Relaxed point defects in Lu3Ga5O12 (Ia-3d)

Each is one defect in a periodic cell, named by the atoms that it adds and removes. Nearby atoms may have rearranged, and its site needn't be the most stable one. Unless it was free, the lattice is the bulk crystal's, which may come from another functional.

One interstitial H atom (Ga20HLu12O48), relaxed in r2SCAN with the lattice free:
81
Lattice="6.1036 6.1126 -6.1259 6.0824 6.0839 6.0761 6.1256 -6.1059 -6.0972" pbc="T T T"
O 11.896 0.71 -10.406
Ga 10.68 0.025 -9.203
O 13.427 2.367 -8.864
O 9.43 1.214 -8.519
Ga 12.243 3.077 -7.648
O 8.424 3.367 -7.404
O 7.945 -0.338 -6.795
O 11.515 1.859 -6.466
O 6.81 -4.256 -6.431
O 12.933 4.295 -6.437
Ga 12.211 0.025 -6.156
Ga 9.132 4.575 -6.166
Ga 9.178 -1.535 -6.112
Lu 9.15 1.527 -6.129
Lu 15.25 4.58 -6.139
O 6.813 1.856 -5.8
O 7.937 5.787 -5.452
O 10.376 -0.312 -5.431
O 14.032 6.551 -5.378
O 8.479 -2.733 -4.902
O 14.555 2.719 -4.924
O 9.828 3.374 -4.948
Lu 6.132 -3.034 -4.591
Lu 12.198 3.036 -4.614
Ga 6.11 3.062 -4.598
H 13.685 7.784 -4.395
O 6.425 -0.68 -4.279
O 12.53 0.693 -4.296
O 11.904 5.398 -4.277
O 8.829 1.221 -3.775
O 15.576 4.856 -3.803
O 9.47 7.336 -3.782
O 13.424 8.444 -3.675
O 4.901 2.353 -3.402
O 7.312 3.766 -3.398
Ga 9.14 -3.053 -3.053
Ga 3.139 -3.027 -3.055
Lu 4.586 0.009 -3.057
Ga 7.63 0.013 -3.062
Lu 10.676 0.019 -3.076
Ga 3.068 3.026 -3.08
Ga 9.149 3.072 -3.096
Lu 7.62 6.112 -3.087
Ga 10.683 6.132 -3.093
Lu 13.725 5.899 -2.97
O 10.982 2.357 -2.773
O 4.928 -2.34 -2.724
O 13.423 3.695 -2.75
O 8.826 -1.21 -2.373
O 2.738 1.208 -2.375
O 9.482 4.909 -2.402
O 5.755 5.438 -1.891
O 11.909 6.838 -1.89
O 6.428 0.702 -1.839
Ga 12.183 3.028 -1.552
Lu 6.102 3.056 -1.571
Lu 12.159 9.178 -1.538
O 8.467 2.746 -1.252
O 3.737 3.382 -1.246
O 9.824 8.851 -1.241
O 4.261 -0.336 -0.706
O 10.367 0.291 -0.726
O 7.929 6.433 -0.744
O 11.507 4.272 -0.375
Ga 9.2 1.539 -0.069
Ga 6.09 0.005 -0.001
Ga 12.214 -0.012 -0.03
Lu 3.039 1.52 -0.025
Lu 9.15 4.586 -0.046
Ga 12.183 6.11 -0.027
Ga 9.134 7.631 -0.039
O 5.362 1.851 0.285
O 6.767 4.297 0.253
O 11.497 10.351 0.263
O 10.351 6.429 0.646
O 9.876 2.737 1.17
Ga 5.936 3.17 1.427
O 8.825 4.869 2.316
O 4.868 3.764 2.759
Ga 7.61 6.082 3.003
O 6.407 5.403 4.23
